Relaxed structures: SrPdAuAs2

Films of SrPdAuAs2 with (100) faces were cut to different thicknesses. Each has the bulk's composition, and bare surfaces. Indices refer to the conventional cell of the ordered crystal (P4/nmm). The in-plane lattice was held at the bulk's, and all atoms relaxed.

SrPdAuAs2 (P4/nmm), relaxed in PBEsol:
{"group": "P4/nmm", "origin": 2, "cell": {"a": 4.461, "c": 10.225}, "sites": [["As", "2b", 0.25, 0.75, 0.5], ["As", "2c", 0.25, 0.25, 0.1442], ["Au", "2a", 0.25, 0.75, 0], ["Pd", "2c", 0.25, 0.25, 0.384], ["Sr", "2c", 0.25, 0.25, 0.7444]]}

SrPdAuAs2 (P4/nmm), relaxed in r2SCAN+rVV10:
{"group": "P4/nmm", "origin": 2, "cell": {"a": 4.488, "c": 10.24}, "sites": [["As", "2b", 0.25, 0.75, 0.5], ["As", "2c", 0.25, 0.25, 0.1448], ["Au", "2a", 0.25, 0.75, 0], ["Pd", "2c", 0.25, 0.25, 0.3856], ["Sr", "2c", 0.25, 0.25, 0.7448]]}

The (100) surface of SrPdAuAs2 (P4/nmm), 4.5 Å film, relaxed in r2SCAN:
10
Lattice="4.513 0 0 0 10.2763 0 0 0 15.2367" pbc="T T F"
As 2.257 5.07 6.255
As 0 1.612 6.504
Sr 0 7.394 6.573
Pd 0 4.11 6.678
Au 2.257 0.372 6.877
Au 0 9.905 8.359
Pd 2.257 6.167 8.559
Sr 2.257 2.883 8.664
As 2.257 8.665 8.733
As 0 5.207 8.981

The (100) surface of SrPdAuAs2 (P4/nmm), 4.5 Å film, relaxed in PBEsol:
10
Lattice="4.4606 0 0 0 10.2262 0 0 0 15.2367" pbc="T T F"
As 2.23 5.047 6.256
As 0 1.621 6.501
Sr 0 7.343 6.575
Pd 0 4.082 6.687
Au 2.23 0.387 6.897
Au 0 9.839 8.339
Pd 2.23 6.144 8.55
Sr 2.23 2.883 8.662
As 2.23 8.605 8.735
As 0 5.18 8.981

The (100) surface of SrPdAuAs2 (P4/nmm), 4.5 Å film, relaxed in r2SCAN+rVV10:
10
Lattice="4.4879 0 0 0 10.2408 0 0 0 15.2367" pbc="T T F"
As 2.244 5.064 6.254
As 0 1.603 6.497
Sr 0 7.386 6.572
Pd 0 4.095 6.678
Au 2.244 0.356 6.866
Au 0 9.885 8.371
Pd 2.244 6.146 8.559
Sr 2.244 2.855 8.665
As 2.244 8.638 8.74
As 0 5.176 8.982

The (100) surface of SrPdAuAs2 (P4/nmm), 6.7 Å film, relaxed in r2SCAN:
15
Lattice="4.513 0 0 0 10.2763 0 0 0 17.4734" pbc="T T F"
As 2.257 5.184 6.242
As 0 1.438 6.323
Pd 0 3.968 6.504
Sr 0 7.597 6.65
Au 2.257 0.112 6.855
Au 0 0.486 8.737
Sr 2.257 2.728 8.737
As 0 5.012 8.737
Pd 2.257 5.978 8.737
As 2.257 8.526 8.737
Au 2.257 0.112 10.618
Sr 0 7.597 10.823
Pd 0 3.968 10.97
As 0 1.438 11.15
As 2.257 5.184 11.231

The (100) surface of SrPdAuAs2 (P4/nmm), 6.7 Å film, relaxed in PBEsol:
15
Lattice="4.4606 0 0 0 10.2262 0 0 0 17.4734" pbc="T T F"
As 2.23 5.146 6.3
As 0 1.469 6.397
Pd 0 3.938 6.55
Sr 0 7.534 6.647
Au 2.23 0.159 6.82
Au 0 0.21 8.737
Sr 2.23 2.695 8.737
As 0 5.032 8.737
Pd 2.23 6.044 8.737
As 2.23 8.565 8.737
Au 2.23 0.159 10.653
Sr 0 7.534 10.827
Pd 0 3.938 10.923
As 0 1.469 11.077
As 2.23 5.146 11.174

The (100) surface of SrPdAuAs2 (P4/nmm), 6.7 Å film, relaxed in r2SCAN+rVV10:
15
Lattice="4.4879 0 0 0 10.2408 0 0 0 17.4734" pbc="T T F"
As 2.244 5.175 6.246
As 0 1.438 6.333
Pd 0 3.953 6.517
Sr 0 7.577 6.642
Au 2.244 0.115 6.859
Au 0 0.429 8.737
Sr 2.244 2.71 8.737
As 0 4.998 8.737
Pd 2.244 5.968 8.737
As 2.244 8.505 8.737
Au 2.244 0.115 10.615
Sr 0 7.577 10.831
Pd 0 3.953 10.956
As 0 1.438 11.141
As 2.244 5.175 11.227

The (100) surface of SrPdAuAs2 (P4/nmm), 8.9 Å film, relaxed in r2SCAN:
20
Lattice="4.513 0 0 0 10.2763 0 0 0 19.7101" pbc="T T F"
As 0 1.36 6.433
As 2.257 5.063 6.367
Pd 0 3.897 6.546
Sr 0 7.671 6.623
Au 2.257 0.088 6.672
As 2.257 8.672 8.649
Sr 2.257 2.651 8.739
As 0 5.128 8.657
Pd 2.257 6.163 8.687
Au 0 0.268 8.836
Au 2.257 10.009 10.874
Pd 0 4.113 11.023
Sr 0 7.625 10.972
As 0 1.604 11.061
As 2.257 5.148 11.053
Au 0 10.188 13.038
Sr 2.257 2.605 13.087
Pd 2.257 6.379 13.164
As 0 5.214 13.343
As 2.257 8.916 13.277

The (100) surface of SrPdAuAs2 (P4/nmm), 8.9 Å film, relaxed in PBEsol:
20
Lattice="4.4606 0 0 0 10.2262 0 0 0 19.7101" pbc="T T F"
As 2.23 5.045 6.417
As 0 1.386 6.452
Pd 0 3.877 6.59
Au 2.23 0.106 6.703
Sr 0 7.631 6.654
Sr 2.23 2.631 8.739
As 0 5.115 8.694
Pd 2.23 6.188 8.705
As 2.23 8.666 8.704
Au 0 0.135 8.8
Au 2.23 10.091 10.91
As 0 1.56 11.006
Pd 0 4.039 11.006
As 2.23 5.111 11.016
Sr 0 7.595 10.971
Au 0 10.12 13.007
Sr 2.23 2.595 13.056
Pd 2.23 6.349 13.12
As 0 5.181 13.293
As 2.23 8.84 13.258

The (100) surface of SrPdAuAs2 (P4/nmm), 8.9 Å film, relaxed in r2SCAN+rVV10:
20
Lattice="4.4879 0 0 0 10.2408 0 0 0 19.7101" pbc="T T F"
As 0 1.367 6.438
As 2.244 5.06 6.371
Pd 0 3.888 6.555
Sr 0 7.649 6.627
Au 2.244 0.093 6.699
Sr 2.244 2.643 8.741
As 0 5.111 8.665
Pd 2.244 6.151 8.693
As 2.244 8.647 8.673
Au 0 0.221 8.829
Au 2.244 10.02 10.881
As 0 1.594 11.038
Pd 0 4.09 11.018
As 2.244 5.13 11.045
Sr 0 7.598 10.969
Au 0 10.147 13.011
Sr 2.244 2.592 13.083
Pd 2.244 6.353 13.155
As 0 5.181 13.339
As 2.244 8.874 13.272
